Relaxed structures: Fm-3m ScAs(100) on P43212 Cu2S(101)

3 cells of ScAs(100) on 1 of Cu2S(101), with [011] along [010]; the film is strained by +2.6% and +1.7% in the plane and −0.7% along its normal. The learned potential PET-MAD placed the film on the substrate, for up to three pairs of terminations. DFT then relaxed up to 6 Å on each side of the interface, with the rest of the substrate held and the rest of the film rigid, and the same atoms of each slab alone.

The interface (15 As, 48 Cu, 24 S and 15 Sc atoms), relaxed in r2SCAN+rVV10:
102
Lattice="3.9683 0 0 0 11.8035 0 0 0 48" pbc="T T F"
S 2.312 8.39 6.779
Cu 0.335 9.281 7.168
S 0.281 11.798 7.766
Cu 2.308 10.469 7.954
Cu 2.368 1.155 8.079
Cu 3.381 7.188 8.221
S 1.907 3.257 8.552
Cu 3.878 4.151 9.045
Cu 1.49 8.325 9.316
Cu 0.446 1.541 9.616
Cu 0.301 10.56 9.705
S 0.519 6.276 9.821
Cu 2.539 5.673 10.675
Cu 2.267 3.015 10.775
S 2.293 9.864 10.773
Cu 3.635 7.995 11.176
Cu 1.633 0.177 11.474
S 3.648 1.327 11.719
S 1.974 4.513 12.543
Cu 0.005 5.604 12.857
Cu 1.332 9.548 12.858
Cu 0.652 2.766 13.172
S 0.01 7.798 13.478
Cu 3.963 11.735 13.497
Cu 1.979 7.152 14.411
S 1.994 11.089 14.431
Cu 2.636 4.317 14.736
Cu 1.99 1.479 15.051
Cu 3.316 9.338 15.051
S 3.958 2.57 15.365
S 1.974 5.847 16.281
Cu 0.005 6.938 16.594
Cu 1.332 10.882 16.595
Cu 0.652 4.1 16.909
Cu 3.963 1.265 17.234
S 0.01 9.132 17.215
Cu 1.979 8.486 18.149
S 1.994 0.62 18.168
Cu 2.636 5.651 18.474
Cu 1.99 2.813 18.789
Cu 3.316 10.672 18.788
S 3.958 3.904 19.102
S 1.974 7.182 20.018
Cu 1.332 0.413 20.332
Cu 0.005 8.272 20.332
Cu 0.652 5.434 20.647
Cu 3.963 2.599 20.972
S 0.01 10.466 20.952
S 1.994 1.954 21.905
Cu 1.979 9.82 21.886
Cu 2.636 6.985 22.211
Cu 3.316 0.203 22.525
Cu 1.99 4.147 22.526
S 3.958 5.238 22.84
S 1.734 8.405 23.707
Cu 3.697 9.556 23.843
Cu 1.529 1.894 24.129
S 0.347 11.698 24.542
Cu 0.483 6.672 24.647
Cu 0.324 4.07 24.774
Cu 2.327 11.063 25.54
Cu 3.455 1.607 25.685
S 2.276 3.501 25.708
Cu 2.643 8.151 25.76
Cu 1.919 5.545 26.669
S 3.932 6.585 26.877
S 2.317 9.737 27.385
Cu 0.349 10.827 27.462
S 0.351 1.486 27.791
Cu 1.959 3.209 27.982
Cu 2.333 0.444 28.236
Cu 1.316 7.752 28.204
As 2.215 3.829 30.23
Sc 0.235 1.782 30.314
Sc 0.231 5.774 30.345
As 2.2 7.704 30.359
Sc 0.201 9.678 30.45
As 2.195 11.586 30.498
Sc 2.178 3.755 33.034
As 0.189 5.726 33.034
As 0.198 1.829 33.071
Sc 2.162 7.693 33.088
As 0.191 9.659 33.095
Sc 2.184 11.674 33.119
Sc 0.189 1.804 35.788
As 2.173 3.771 35.788
Sc 0.189 5.738 35.788
As 2.173 7.705 35.788
Sc 0.189 9.673 35.788
As 2.173 11.64 35.788
As 0.188 1.805 38.484
Sc 2.175 3.774 38.51
As 0.188 5.739 38.484
Sc 2.175 7.708 38.51
As 0.188 9.674 38.484
Sc 2.175 11.643 38.51
Sc 0.187 1.809 41.102
Sc 0.187 5.744 41.102
Sc 0.187 9.678 41.102
As 2.176 3.773 41.275
As 2.176 7.707 41.275
As 2.176 11.642 41.275

The strained slab of Fm-3m ScAs(100) alone (15 As and 15 Sc atoms), relaxed in r2SCAN+rVV10:
30
Lattice="3.9683 0 0 0 11.8035 0 0 0 24" pbc="T T F"
As 2.185 3.761 6.514
As 2.184 7.695 6.513
As 2.184 11.63 6.513
Sc 0.197 1.797 6.686
Sc 0.197 5.732 6.687
Sc 0.193 9.666 6.686
As 0.197 1.792 9.304
Sc 2.183 3.76 9.276
As 0.197 5.728 9.305
Sc 2.18 7.695 9.277
As 0.196 9.662 9.304
Sc 2.181 11.629 9.275
Sc 0.199 1.792 12
As 2.183 3.759 12
Sc 0.199 5.727 12
As 2.183 7.694 12
Sc 0.199 9.661 12
As 2.183 11.628 12
As 0.198 1.793 14.696
Sc 2.185 3.762 14.722
As 0.198 5.728 14.696
Sc 2.185 7.697 14.722
As 0.198 9.662 14.696
Sc 2.185 11.631 14.722
Sc 0.197 1.798 17.314
Sc 0.197 5.732 17.314
Sc 0.197 9.667 17.314
As 2.186 3.761 17.487
As 2.186 7.696 17.487
As 2.186 11.63 17.487
